Relaxed point defects in BaGa4O7 (C2/c)

Each is one defect in a periodic cell, named by the atoms that it adds and removes. Nearby atoms may have rearranged, and its site needn't be the most stable one. Unless it was free, the lattice is the bulk crystal's, which may come from another functional.

One interstitial Ga atom (Ba8Ga33O56, charge +3), relaxed in r2SCAN:
97
Lattice="-1.4555 9.4102 5.6001 -1.4555 -9.4102 5.6001 12.2077 0 5.5943" pbc="T T T"
Ba -0.073 1.816 1.314
O 1.092 -0.29 2.937
O 1.464 -4.063 3.496
O 0.656 2.38 3.852
Ga 4.264 -0.602 3.976
Ba -0.777 -1.817 4.148
O 5.867 0.221 4.154
Ga 7.471 -0.604 4.286
Ga 0.393 -5.339 4.402
Ga 1.445 0.813 4.363
Ga 0.408 4.063 4.432
O 3.768 -2.204 4.634
O 3.231 0.71 4.9
O 3.562 -4.995 5.42
O 3.56 4.419 5.419
O 0.482 0.138 5.763
O 7.986 -0.41 6.078
O 0.697 -5.453 6.277
O 0.744 3.984 6.306
O 6.844 2.345 6.53
O 0.151 -2.558 6.556
O 0.136 6.881 6.556
Ga 9.722 -0.7 6.676
Ga 2.513 -5.57 6.805
Ga 3.517 0.59 6.786
Ba -1.131 1.831 6.823
Ga 2.554 3.827 6.819
O 5.142 -0.2 6.995
Ga 6.758 0.63 7.045
Ba 4.684 -2.857 7.059
Ba 4.74 6.528 7.073
Ga -0.332 -4.153 7.217
Ga 0.718 -0.972 7.217
Ga -0.294 5.276 7.237
Ga 0.685 8.505 7.176
Ga 7.112 -5.385 7.329
Ga 7.141 3.94 7.33
O 3.106 -7.166 7.449
O 10.02 -2.318 7.489
O 3.035 2.193 7.466
O 2.498 -0.717 7.734
O 2.473 8.726 7.7
O 8.897 4.257 7.97
O 10.052 0.519 8.08
O 2.802 -4.41 8.209
O 2.852 4.968 8.235
O -0.399 -0.292 8.522
O 6.12 -5.18 8.795
O 6.059 4.272 8.776
O 7.215 0.454 8.877
O -0.021 -4.081 9.094
O 6.094 -2.356 9.274
O -0.679 2.438 9.332
O 6.067 7.098 9.333
Ga 8.925 0.747 9.496
Ga 1.789 -3.836 9.617
Ga 2.784 -0.6 9.609
Ga 1.807 5.571 9.615
O 10.998 -4.493 9.713
Ga 9.392 -5.298 9.791
Ba -2.246 -1.895 9.781
Ga 5.986 -0.637 9.772
O 4.395 0.224 9.801
Ba 4.016 2.885 9.844
Ga 9.282 4.138 9.798
O 10.957 4.795 9.848
Ba 4.015 -6.528 9.903
Ga -0.085 0.83 9.969
Ga 6.416 -3.912 10.145
Ga 6.381 5.505 10.11
O 9.251 -7.006 10.276
O 2.288 -2.208 10.263
O 1.709 0.698 10.492
O 8.793 2.421 10.601
O 8.196 -4.185 10.7
O 8.119 5.201 10.775
O 9.367 9.034 10.796
O 9.46 -0.309 10.898
O -1.111 0.214 11.347
O 5.257 5.076 11.521
O 5.337 -4.264 11.569
O 6.534 -0.459 11.593
O 5.894 2.27 12.144
Ga 8.268 -0.771 12.198
Ga 7.772 2.33 12.206
Ga 2.014 0.624 12.366
O 3.659 -0.143 12.508
Ga 8.738 5.401 12.544
O 10.236 -4.896 12.574
Ga 8.623 -4.061 12.562
Ga 5.31 0.504 12.62
O 10.289 4.473 12.578
O 8.58 -2.299 13.097
O 8.338 0.891 13.304
O 7.582 3.983 13.32
O 5.762 0.409 14.432
Ga 7.44 0.832 15.085

One interstitial Ga atom (Ba8Ga33O56, charge +1), loosely relaxed in r2SCAN:
97
Lattice="-1.4555 9.4102 5.6001 -1.4555 -9.4102 5.6001 12.2077 0 5.5943" pbc="T T T"
Ba -0.184 1.834 1.381
Ga 2.079 -0.866 1.584
O 1.07 -0.262 2.978
O 1.438 -4.02 3.498
O 0.935 2.523 3.758
Ga 4.231 -0.607 3.988
O 5.869 0.17 4.002
Ba -0.843 -1.843 4.091
Ga 7.442 -0.676 4.338
Ga 0.374 -5.315 4.405
Ga 1.426 0.881 4.379
Ga 0.411 4.123 4.407
O 3.791 -2.221 4.657
O 3.216 0.696 4.923
O 3.55 -4.977 5.444
O 3.565 4.441 5.453
O 0.42 0.247 5.765
O 7.944 -0.5 6.117
O 0.718 -5.404 6.297
O 0.73 4 6.305
O 0.115 -2.494 6.539
O 6.93 2.331 6.512
Ga 9.715 -0.868 6.616
O 0.085 6.92 6.566
Ga 2.513 -5.572 6.832
Ga 3.54 0.596 6.815
Ba -1.392 1.83 6.841
Ga 2.525 3.831 6.828
O 5.182 -0.184 6.859
Ba 4.73 -2.859 7.089
Ga 6.798 0.632 7.089
Ba 4.733 6.507 7.11
Ga -0.327 -4.106 7.214
Ga 0.688 -0.898 7.19
Ga -0.344 5.291 7.205
Ga 7.162 3.949 7.314
Ga 7.076 -5.396 7.39
O 10.048 -2.472 7.391
O 3.132 -7.174 7.451
O 3.081 2.217 7.466
O 2.48 -0.7 7.726
O 2.419 8.725 7.708
O 8.882 -5.218 7.909
O 8.885 4.387 7.907
O 10.124 0.257 8.008
O 2.83 -4.422 8.239
O 2.821 4.963 8.256
O -0.387 -0.26 8.539
O 6.028 4.239 8.735
O 5.978 -5.069 8.776
O 7.27 0.518 8.907
O 0.014 -3.989 9.1
O 6.116 -2.278 9.329
O -0.622 2.487 9.333
Ga 9.074 0.783 9.41
O 6.115 7.032 9.37
Ga 1.808 -3.826 9.634
Ga 2.802 -0.587 9.62
O 4.415 0.262 9.625
Ga 1.773 5.574 9.63
Ga 9.349 -5.315 9.748
Ba -2.266 -1.818 9.736
Ga 9.469 4.116 9.655
Ga 6.027 -0.556 9.836
Ba 4.01 -6.542 9.92
O 9.833 2.369 9.884
Ba 3.989 2.893 9.898
O 10.954 -4.503 9.993
Ga -0.097 0.872 9.977
Ga 6.391 -3.877 10.149
O 11.017 4.998 10.051
Ga 6.433 5.409 10.111
O 9.216 -7.022 10.303
O 2.362 -2.21 10.27
O 1.699 0.694 10.5
O 8.162 -4.205 10.699
O 8.171 4.991 10.708
O 9.337 8.955 10.777
O 9.382 -0.347 10.852
O -1.133 0.282 11.367
O 5.286 5.045 11.519
O 5.288 -4.272 11.552
O 6.467 -0.402 11.665
Ga 7.566 2.156 11.878
Ga 8.241 -0.746 12.225
O 5.575 2.264 12.3
O 3.627 -0.227 12.365
Ga 2 0.596 12.385
Ga 8.651 -4.026 12.499
Ga 8.672 5.226 12.496
O 10.23 -4.877 12.822
Ga 5.214 0.496 12.755
O 10.263 4.418 12.814
O 8.597 -2.302 13.054
O 8.377 0.671 13.473
O 5.706 0.388 14.529
Ga 7.45 0.795 15.094

One interstitial Ga atom (Ba8Ga33O56, charge +2, atomic moments summing to 0.8 μB), loosely relaxed in r2SCAN:
97
Lattice="-1.4555 9.4102 5.6001 -1.4555 -9.4102 5.6001 12.2077 0 5.5943" pbc="T T T"
Ba -0.102 1.823 1.304
Ga 2.133 -0.886 1.569
O 1.086 -0.293 2.94
O 1.478 -4.059 3.491
O 0.703 2.41 3.821
Ga 4.253 -0.604 3.979
Ba -0.811 -1.816 4.134
O 5.859 0.213 4.136
Ga 7.458 -0.622 4.306
Ga 0.403 -5.332 4.407
Ga 1.427 0.825 4.358
Ga 0.406 4.082 4.42
O 3.771 -2.21 4.639
O 3.212 0.704 4.901
O 3.576 -5.002 5.419
O 3.56 4.423 5.42
O 0.447 0.171 5.756
O 7.969 -0.449 6.095
O 0.721 -5.445 6.284
O 0.743 3.994 6.3
O 0.157 -2.544 6.544
O 6.85 2.311 6.545
O 0.162 6.894 6.543
Ga 9.725 -0.724 6.667
Ga 2.53 -5.568 6.811
Ga 3.513 0.592 6.787
Ba -1.178 1.857 6.82
Ga 2.551 3.833 6.819
O 5.129 -0.217 6.948
Ba 4.713 -2.871 7.061
Ga 6.75 0.598 7.067
Ba 4.765 6.523 7.074
Ga -0.325 -4.142 7.206
Ga 0.696 -0.947 7.202
Ga -0.298 5.297 7.228
Ga 7.153 3.921 7.32
Ga 7.112 -5.378 7.356
O 3.116 -7.166 7.455
O 10.058 -2.326 7.466
O 3.051 2.203 7.464
O 2.476 -0.705 7.725
O 2.468 8.731 7.699
O 8.928 -5.171 7.884
O 8.9 4.271 7.921
O 10.078 0.475 8.053
O 2.817 -4.406 8.213
O 2.864 4.97 8.236
O -0.404 -0.287 8.527
O 6.035 -5.157 8.771
O 6.058 4.268 8.753
O 7.213 0.4 8.881
O -0.007 -4.064 9.086
O 6.056 -2.357 9.304
O -0.657 2.452 9.325
O 6.05 7.081 9.35
Ga 8.945 0.74 9.454
Ga 1.796 -3.832 9.615
Ga 2.781 -0.596 9.601
Ga 1.816 5.566 9.615
Ga 9.311 4.109 9.736
Ga 9.375 -5.264 9.778
O 11.01 -4.488 9.805
Ba -2.279 -1.876 9.774
Ga 5.983 -0.643 9.824
O 4.391 0.23 9.755
O 10.967 4.832 9.849
Ba 4.013 -6.537 9.92
Ba 4.043 2.886 9.853
Ga -0.088 0.84 9.965
Ga 6.398 -3.931 10.14
Ga 6.399 5.478 10.107
O 9.239 -6.988 10.263
O 2.307 -2.207 10.261
O 8.94 2.389 10.366
O 1.706 0.697 10.495
O 8.175 -4.172 10.71
O 8.15 5.19 10.736
O 9.37 9.033 10.807
O 9.408 -0.352 10.875
O -1.118 0.243 11.349
O 5.26 5.044 11.503
O 5.306 -4.304 11.552
O 6.494 -0.498 11.64
Ga 8.25 -0.795 12.217
O 5.902 2.274 12.212
Ga 7.85 2.331 12.23
Ga 2.025 0.624 12.371
Ga 8.635 -4.062 12.544
O 3.672 -0.135 12.494
Ga 8.704 5.383 12.529
O 10.247 -4.901 12.603
O 10.288 4.499 12.619
Ga 5.322 0.529 12.673
O 8.588 -2.326 13.106
O 8.354 0.742 13.392
O 5.737 0.416 14.485
Ga 7.447 0.823 15.092

O in place of one Ba atom (Ba7Ga32O57, charge -2), loosely relaxed in r2SCAN:
96
Lattice="-1.4555 9.4102 5.6001 -1.4555 -9.4102 5.6001 12.2077 0 5.5943" pbc="T T T"
Ga 1.686 -0.756 1.716
O 3.491 -0.448 2.286
O 0.786 -0.579 3.284
O 1.119 2.415 3.681
O -0.944 4.826 3.841
Ga 3.972 -0.636 4.085
Ga 0.668 4.049 4.194
Ga 0.581 -5.366 4.293
O 5.61 0.137 4.361
Ga 7.251 -0.658 4.476
Ga 1.087 0.804 4.455
O 3.905 -2.352 4.633
O 2.842 0.429 5.121
O 3.943 -5.121 5.24
O 10.306 -0.519 5.28
O 3.993 4.345 5.256
O -0.026 0.545 5.913
O 1.105 4.252 6.036
O 1.103 -5.168 6.085
O 7.625 -0.71 6.345
O 0.528 -2.237 6.44
O -1.528 -3.947 6.515
O 6.84 2.188 6.603
Ga 2.848 3.938 6.637
O -0.014 6.985 6.583
Ga 2.861 -5.525 6.661
O -1.683 4.438 6.681
Ga 9.481 -0.87 6.849
Ba 5.228 -2.924 6.89
Ga 3.364 0.635 6.891
Ba 5.214 6.49 6.965
Ga 0.236 -3.875 7.098
Ga -0.101 5.264 7.069
O 4.923 -0.253 7.202
Ga 7.405 3.803 7.224
Ga 7.482 -5.615 7.275
Ga 0.429 -0.627 7.265
Ga 6.561 0.537 7.272
O 3.248 -7.11 7.447
O 3.323 2.362 7.399
O 10.001 -2.515 7.482
O 9.142 4.073 7.798
O 3.167 -4.282 8.002
O 2.127 -0.274 7.955
O 3.174 5.119 8.03
O 9.73 0.132 8.333
O 6.326 -4.979 8.558
O 6.367 4.407 8.61
O -0.75 -0.426 8.654
O 0.384 -4.129 8.917
O 0.339 5.082 8.885
O 6.813 -8.835 9.09
O 6.898 0.63 9.142
O -0.691 2.342 9.346
O 11.21 -4.59 9.422
O 6.061 -2.257 9.376
O 6.098 7.101 9.423
Ga 2.167 -3.892 9.49
Ga 2.076 5.464 9.459
Ga 9.62 4.058 9.638
Ga 8.617 -8.578 9.674
Ga 2.594 -0.552 9.734
Ga 8.715 0.805 9.653
Ba 4.499 -6.584 9.753
Ga 9.581 -5.359 9.833
Ba 4.488 2.911 9.764
Ba 10.931 -1.887 9.918
Ga 6.674 -3.866 9.988
Ga 5.789 -0.609 10.043
O 4.198 0.267 9.991
Ga 6.758 5.518 10.045
Ga -0.424 0.71 10.101
O 8.679 -6.869 10.161
O 2.538 -2.281 10.236
O 9.147 2.449 10.306
O 8.45 -3.931 10.508
O 8.54 5.326 10.571
O 1.351 0.467 10.696
O 8.982 -0.324 11.105
O 5.646 -4.477 11.386
O -1.545 0.241 11.429
O 5.707 4.922 11.427
O 10.172 -5.364 11.873
O 6.116 -0.697 11.918
O 5.421 2.201 12.209
Ga 8.723 -4.136 12.407
Ga 7.908 -0.883 12.482
Ga 1.79 0.574 12.509
Ga 8.888 5.229 12.5
O 3.399 -0.261 12.708
Ba 10.124 1.803 12.715
Ga 5.019 0.56 12.835
O 8.305 -2.525 13.143
O 7.795 3.993 13.397
O 8.229 0.295 13.865
Ba 9.451 -1.854 15.5

O in place of one Ba atom (Ba7Ga32O57, charge -1, atomic moments summing to 0.9 μB), loosely relaxed in r2SCAN:
96
Lattice="-1.4555 9.4102 5.6001 -1.4555 -9.4102 5.6001 12.2077 0 5.5943" pbc="T T T"
Ga 1.739 -0.733 1.699
O 3.54 -0.473 2.258
O 0.824 -0.579 3.259
O 0.904 2.415 3.698
O -0.954 4.902 3.986
O -1.039 -4.554 4.106
Ga 3.989 -0.614 4.074
O 5.618 0.175 4.337
Ga 0.633 4.053 4.315
Ga 0.597 -5.334 4.35
Ga 7.237 -0.647 4.441
Ga 1.084 0.797 4.438
O 3.914 -2.32 4.663
O 2.848 0.477 5.083
O 10.317 -0.466 5.241
O 3.967 -5.091 5.305
O 3.987 4.287 5.338
O -0.014 0.439 5.889
O 1.137 -5.122 6.15
O 1.084 4.226 6.14
O 7.617 -0.674 6.306
O -0.026 -2.364 6.555
O 6.874 2.21 6.565
O 0.009 7.012 6.566
Ga 2.893 -5.507 6.723
Ga 2.835 3.884 6.72
Ga 9.462 -0.808 6.795
O -1.703 -4.734 6.939
Ba 5.237 -2.903 6.91
Ga 3.316 0.581 6.883
O -1.706 4.5 6.858
Ba 5.18 6.489 6.976
Ga -0.097 5.318 7.131
Ga 7.477 -5.614 7.238
Ga 0.123 -4.009 7.202
O 4.918 -0.241 7.165
Ga 6.543 0.567 7.23
Ga 7.42 3.816 7.202
Ga 0.363 -0.719 7.268
O 9.96 -2.468 7.421
O 3.246 -7.121 7.458
O 3.188 2.277 7.485
O 9.193 4.112 7.739
O 2.128 -0.508 7.869
O 3.209 -4.315 8.108
O 3.192 5.065 8.106
O 9.716 0.221 8.262
O 6.375 -4.962 8.558
O 6.39 4.387 8.597
O -0.749 -0.355 8.669
O 6.819 -8.854 9.047
O 0.384 -4.183 9.009
O 0.326 5.161 8.961
O 6.882 0.676 9.098
O 6.198 -2.223 9.345
O -0.7 2.399 9.34
O 6.095 7.11 9.395
Ga 2.092 5.479 9.515
Ga 9.536 -5.384 9.642
Ga 2.164 -3.941 9.571
Ga 8.698 0.873 9.592
Ga 9.63 4.093 9.587
Ba 4.529 -6.576 9.732
Ga 2.579 -0.606 9.694
Ba 10.913 -1.785 9.822
Ba 4.475 2.878 9.759
O 4.188 0.209 9.938
Ga 6.718 -3.849 9.978
Ga 5.812 -0.593 10.007
Ga 6.736 5.524 10.016
O 8.574 -6.821 10.059
Ga -0.384 0.775 10.101
O 2.489 -2.309 10.284
O 9.144 2.506 10.271
O 8.521 -3.998 10.534
O 8.537 5.351 10.507
O 1.399 0.502 10.649
O 8.996 -0.254 11.034
O 5.711 -4.404 11.408
O -1.497 0.302 11.438
O 5.709 4.935 11.411
O 10.573 -5.813 11.709
O 6.154 -0.673 11.878
O 5.431 2.201 12.185
Ga 8.663 -4.027 12.387
Ga 7.946 -0.774 12.429
Ga 8.872 5.306 12.386
Ga 1.822 0.577 12.48
O 3.422 -0.266 12.683
Ba 10.22 1.828 12.651
Ga 5.035 0.552 12.802
O 8.484 -2.4 13.076
O 7.807 4.061 13.329
O 8.254 0.387 13.816
Ga 7.147 0.857 15.22
Ba 9.499 -1.767 15.504

O in place of one Ga atom (Ba8Ga31O57, charge +1), loosely relaxed in r2SCAN:
96
Lattice="-1.4555 9.4102 5.6001 -1.4555 -9.4102 5.6001 12.2077 0 5.5943" pbc="T T T"
Ba -0.251 1.833 1.239
Ga 2.069 -0.806 1.632
O 3.843 -0.613 2.175
O 1 -0.043 2.961
O 1.494 -3.995 3.556
O 5.853 0.254 4.005
O 0.117 2.498 3.977
Ba -0.903 -1.826 4.078
Ga 4.232 -0.551 4.056
O -0.952 4.465 4.222
Ga 7.449 -0.581 4.302
O 0.183 3.805 4.409
Ga 0.455 -5.279 4.482
Ga 1.354 0.817 4.506
O 3.753 -2.158 4.706
O 3.132 0.765 4.957
O 10.791 -0.369 5.299
O 3.629 -4.956 5.443
O 3.565 4.453 5.422
O 0.257 0.325 5.827
O 7.902 -0.493 6.115
O 0.772 -5.337 6.346
O 0.072 -2.432 6.461
O 6.861 2.272 6.522
Ga 9.66 -0.78 6.685
O 0.745 3.806 6.672
O 0.048 6.967 6.673
Ga 2.589 -5.521 6.844
O 5.114 -0.233 6.762
Ga 2.579 3.87 6.845
Ga 3.518 0.623 6.88
Ba -1.637 1.846 6.995
Ba 4.879 6.517 7.038
Ba 4.868 -2.901 7.074
Ga 6.714 0.576 7.103
Ga 0.601 -0.868 7.225
Ga 7.247 -5.5 7.26
Ga -0.269 -4.03 7.267
Ga 7.223 3.879 7.258
Ga -0.212 5.277 7.27
O 9.98 -2.405 7.433
O 3.077 -7.156 7.484
O 3.244 2.286 7.482
O 2.382 -0.615 7.747
O 9.033 -5.226 7.785
O 9.032 4.11 7.826
O 10.03 0.376 8.093
O 2.921 5.06 8.248
O 2.897 -4.388 8.262
O -0.445 -0.279 8.605
O 6.152 -5.086 8.672
O 6.201 4.303 8.716
O 7.162 0.438 8.912
O 0.046 -3.705 9.05
O 6.133 7.129 9.321
O 6.098 -2.303 9.355
O -0.688 2.487 9.419
Ga 8.912 0.669 9.517
Ga 9.42 -5.314 9.619
Ga 1.793 -3.784 9.621
Ga 2.759 -0.562 9.64
O 4.39 0.243 9.578
Ga 9.239 3.903 9.639
Ga 1.854 5.613 9.635
O 11.042 -4.51 9.777
Ba -2.275 -1.857 9.763
Ba 4.102 -6.461 9.879
Ga 5.969 -0.602 9.926
Ba 4.136 2.934 9.887
Ga -0.113 0.871 10.018
Ga 6.495 -3.92 10.064
Ga 6.526 5.528 10.061
O 9.271 -7.009 10.206
O 2.425 -2.199 10.291
O 9.149 2.29 10.342
O 8.268 -4.213 10.624
O 1.671 0.698 10.551
O 8.349 5.236 10.56
O 9.298 -0.506 10.883
O -1.187 0.272 11.381
O 5.426 -4.342 11.496
O 5.458 5.106 11.486
O 6.447 -0.498 11.734
O 5.422 2.297 12.123
Ga 8.203 -0.837 12.323
Ga 8.685 -4.104 12.439
O 3.659 -0.195 12.404
Ga 2.035 0.623 12.437
O 10.362 4.571 12.409
Ga 8.71 5.332 12.426
O 10.312 -4.871 12.718
Ga 5.27 0.603 12.708
O 8.506 -2.453 13.126
O 8.609 0.338 13.693
O 5.728 0.482 14.518
Ga 7.49 0.76 15.079

O in place of one Ga atom (Ba8Ga31O57, charge -1), loosely relaxed in r2SCAN:
96
Lattice="-1.4555 9.4102 5.6001 -1.4555 -9.4102 5.6001 12.2077 0 5.5943" pbc="T T T"
Ba -0.141 1.862 1.241
Ga 2.109 -0.896 1.639
O 1.059 -0.158 2.961
O 1.472 -3.977 3.606
O 0.614 2.563 3.712
O -0.987 4.304 3.856
Ga 4.221 -0.559 4.04
Ga 3.294 -3.818 4.053
Ba -0.843 -1.802 4.056
O 5.843 0.262 4.099
Ga 7.457 -0.574 4.274
Ga 1.307 0.934 4.421
Ga 0.408 -5.267 4.487
O -0.116 3.479 4.644
O 3.763 -2.171 4.705
O 3.115 0.74 4.926
O 10.834 -0.386 5.267
O 3.604 -4.972 5.475
O 3.446 4.537 5.454
O 0.283 0.344 5.789
O 7.936 -0.468 6.085
O 0.748 -5.328 6.346
O 0.142 -2.436 6.405
O 6.874 2.28 6.525
Ga 9.696 -0.754 6.663
O 0.199 6.845 6.673
O 5.116 -0.258 6.843
Ga 3.531 0.642 6.81
Ga 2.543 -5.522 6.869
Ba -1.541 1.918 6.931
Ga 2.549 3.866 6.912
O 0.765 3.644 7.043
Ba 4.822 6.526 7.045
Ba 4.799 -2.921 7.076
Ga 6.725 0.573 7.074
Ga 0.603 -0.856 7.175
Ga 7.202 -5.484 7.273
Ga -0.322 -4.006 7.255
Ga 7.212 3.893 7.282
Ga -0.196 5.175 7.295
O 9.996 -2.382 7.415
O 3.485 2.342 7.375
O 3.05 -7.16 7.504
O 2.385 -0.541 7.739
O 8.964 -5.171 7.815
O 8.982 4.206 7.841
O 2.438 8.771 7.761
O 10.057 0.42 8.062
O 2.827 -4.397 8.299
O 2.972 5.055 8.319
O -0.43 -0.278 8.573
O 6.053 -5.105 8.663
O 6.148 4.316 8.71
O 7.19 0.395 8.881
O -0.03 -3.583 9.003
O 6.1 7.121 9.327
O 6.034 -2.321 9.355
Ga 8.936 0.702 9.495
O -0.858 2.434 9.533
O 11.041 -4.497 9.565
Ga 1.676 -3.743 9.619
Ga 2.764 -0.542 9.615
Ga 9.409 -5.29 9.654
O 4.398 0.256 9.684
Ga 9.379 3.946 9.674
Ba -2.185 -2.019 9.782
Ga 5.989 -0.61 9.909
Ba 4.132 2.95 9.881
Ba 3.947 -6.456 9.961
Ga -0.14 0.837 10.013
Ga 6.421 -3.948 10.06
Ga 6.52 5.516 10.071
O 9.25 -6.997 10.214
O 2.423 -2.178 10.261
O 9.097 2.309 10.331
O 1.669 0.716 10.546
O 8.186 -4.215 10.61
O 8.31 5.209 10.587
O 9.316 -0.513 10.838
O -1.153 0.158 11.378
O 5.343 -4.359 11.491
O 5.406 5.112 11.483
O 6.48 -0.495 11.719
O 5.414 2.306 12.122
O 10.329 -4.817 12.321
Ga 8.257 -0.806 12.309
O 10.369 4.604 12.312
Ga 8.67 -4.096 12.423
Ga 2.043 0.639 12.427
O 3.663 -0.181 12.492
Ga 8.714 5.326 12.457
Ga 5.297 0.603 12.691
O 8.572 -2.424 13.107
O 8.628 0.409 13.642
O 5.77 0.454 14.497
Ga 7.541 0.765 15.065

O in place of one Ga atom (Ba8Ga31O57, charge -3), loosely relaxed in r2SCAN:
96
Lattice="-1.4555 9.4102 5.6001 -1.4555 -9.4102 5.6001 12.2077 0 5.5943" pbc="T T T"
Ba -0.094 1.668 1.526
O 0.757 -0.612 2.594
O 1.524 -4.038 3.458
O 1.015 2.568 3.705
Ga 4.179 -0.528 3.992
O 5.894 0.166 4.004
O -0.502 2.371 4.06
Ba -0.717 -1.651 4.227
Ga 7.479 -0.636 4.305
Ga 0.459 -5.345 4.366
Ga 0.307 4.134 4.414
O 3.931 -2.234 4.597
O 3.361 0.824 4.876
O 10.733 -0.458 5.285
O 3.615 -4.969 5.416
O 3.583 4.428 5.448
O 0.303 0.139 5.863
O 7.887 -0.52 6.13
O 0.79 -5.489 6.248
O 0.722 3.975 6.285
O 0.491 6.785 6.354
O 0.347 -2.653 6.558
O 6.851 2.288 6.57
Ga 9.657 -0.795 6.737
Ga 3.428 0.577 6.669
Ba -1.361 1.795 6.696
Ga 2.58 -5.597 6.795
Ga 2.511 3.762 6.783
O 5.094 -0.228 6.961
Ba 4.775 -2.885 7.091
Ga 6.708 0.57 7.124
Ba 4.765 6.479 7.106
Ga 0.646 8.473 7.11
Ga -0.262 -4.201 7.215
Ga 0.68 -0.953 7.194
Ga -0.249 5.358 7.176
Ga 7.183 -5.513 7.338
Ga 7.184 3.905 7.334
O 3.251 -7.181 7.395
O 3.096 2.181 7.481
O 9.924 -2.379 7.574
O 2.507 -0.741 7.713
O 2.439 8.736 7.694
O 8.937 -5.193 7.933
O 8.919 4.293 7.927
O 9.917 0.48 8.028
O 2.846 -4.472 8.235
O 2.869 4.913 8.21
O 6.061 -5.144 8.744
O -0.277 -0.467 8.701
O 6.077 4.284 8.754
O 7.176 0.456 8.939
O 0.014 -4.026 9.092
O -0.497 2.476 9.25
O 6.14 7.062 9.337
O 6.115 -2.354 9.372
Ga 8.929 0.867 9.502
Ga 1.796 -3.852 9.62
Ga 2.816 -0.617 9.568
Ga 1.856 5.578 9.585
Ga 9.434 -5.341 9.76
O 11.057 -4.525 9.817
Ba -2.322 -1.752 9.754
O 4.429 0.193 9.77
Ga 9.4 4.153 9.76
O 10.956 5.095 9.817
Ba 3.975 -6.6 9.923
Ga 6.032 -0.639 9.931
Ga -0.03 0.849 9.95
Ba 4.08 2.855 9.878
Ga 6.448 -3.979 10.129
Ga 6.454 5.464 10.144
O 2.463 -2.263 10.236
O 9.311 -7.046 10.327
O 9.025 2.484 10.324
O 1.773 0.67 10.503
O 8.205 -4.278 10.722
O 8.201 5.243 10.75
O 9.336 -0.299 10.876
O -1.055 0.314 11.345
O 5.334 -4.334 11.549
O 5.336 5.076 11.552
O 6.508 -0.495 11.749
O 5.392 2.287 12.161
Ga 8.29 -0.723 12.308
Ga 2.081 0.555 12.388
Ga 8.703 -4.098 12.544
O 3.701 -0.273 12.48
O 10.305 -4.947 12.622
O 10.322 4.586 12.603
Ga 8.669 5.344 12.586
Ga 5.296 0.572 12.715
O 8.653 -2.358 13.017
O 8.66 0.407 13.722
O 5.78 0.442 14.527
Ga 7.537 0.77 15.129

O in place of one Ga atom (Ba8Ga31O57, charge -5), loosely relaxed in r2SCAN:
96
Lattice="-1.4555 9.4102 5.6001 -1.4555 -9.4102 5.6001 12.2077 0 5.5943" pbc="T T T"
Ga 2.056 -0.852 1.553
Ba -0.168 1.733 1.707
O 0.782 -0.504 2.719
Ga 4.201 -0.53 4.008
O 5.926 0.131 4.098
Ga 0.507 -5.345 4.228
Ga 0.276 4.081 4.184
Ba -0.745 -1.719 4.258
Ga 7.524 -0.687 4.327
O -1.034 2.727 4.279
O 3.947 -2.244 4.589
O 3.352 0.812 4.888
O 10.707 -0.438 5.339
O 3.689 -4.957 5.409
O 3.643 4.464 5.409
O 0.247 0.064 5.897
O 0.886 -5.446 6.025
O 0.831 4.001 6.108
O 7.881 -0.6 6.168
O 0.438 6.883 6.397
O 0.304 -2.769 6.61
O 6.763 2.198 6.611
Ga 3.394 0.555 6.688
Ba -1.44 1.74 6.683
Ga 2.574 3.778 6.729
Ga 2.569 -5.576 6.765
Ga 9.658 -0.841 6.792
O 5.031 -0.31 6.982
Ba 4.798 -2.954 7.111
Ga 6.658 0.469 7.124
Ga -0.145 5.316 7.059
Ba 4.879 6.45 7.087
Ga 0.609 -1.065 7.226
Ga -0.199 -4.408 7.339
O 3.314 -7.136 7.372
Ga 7.274 -5.484 7.396
Ga 7.234 3.794 7.376
O 3.124 2.196 7.466
O 10.016 -2.441 7.561
O 2.441 -0.73 7.732
O 2.414 8.801 7.721
O 8.973 4.037 7.925
O 8.977 -5.205 8.071
O 9.871 0.41 8.129
O 2.772 -4.425 8.205
O 2.933 4.925 8.172
O -0.05 -5.959 8.452
O 6.067 -5.111 8.749
O -0.323 -0.455 8.709
O 6.111 4.291 8.759
O 7.126 0.267 8.919
O 0.157 5.341 8.938
O -0.465 2.451 9.136
O 10.917 5.152 9.234
O -0.103 -3.598 9.256
O 11.124 -4.546 9.449
O 6.254 7.021 9.36
O 5.962 -2.403 9.49
Ga 1.693 -3.798 9.612
Ga 2.781 -0.617 9.575
Ga 8.814 0.817 9.569
Ga 1.912 5.562 9.557
Ba -2.321 -1.773 9.758
O 4.382 0.227 9.804
Ga 9.587 3.849 9.806
Ba 3.983 -6.576 9.913
Ba 4.153 2.889 9.886
Ga 5.947 -0.674 9.989
Ga -0.075 0.861 9.951
Ga 9.542 -5.241 10.081
Ga 6.474 -4.014 10.197
Ga 6.632 5.405 10.17
O 2.53 -2.267 10.255
O 9.373 -7.024 10.428
O 8.534 2.407 10.37
O 1.729 0.659 10.519
O 8.351 5.127 10.776
O 8.182 -4.214 10.851
O 9.287 -0.38 10.916
O -1.095 0.399 11.384
O 5.333 -4.469 11.575
O 5.446 5.075 11.568
O 6.45 -0.457 11.787
O 10.327 -4.833 12.134
O 5.345 2.326 12.236
O 10.436 4.563 12.342
Ga 8.225 -0.74 12.36
Ga 2.073 0.579 12.386
O 3.69 -0.253 12.555
Ga 8.754 5.228 12.669
Ga 8.772 -4.127 12.846
Ga 5.277 0.617 12.786
O 8.468 -2.354 13.112
O 8.615 0.433 13.747
O 5.778 0.478 14.592
Ga 7.55 0.819 15.2
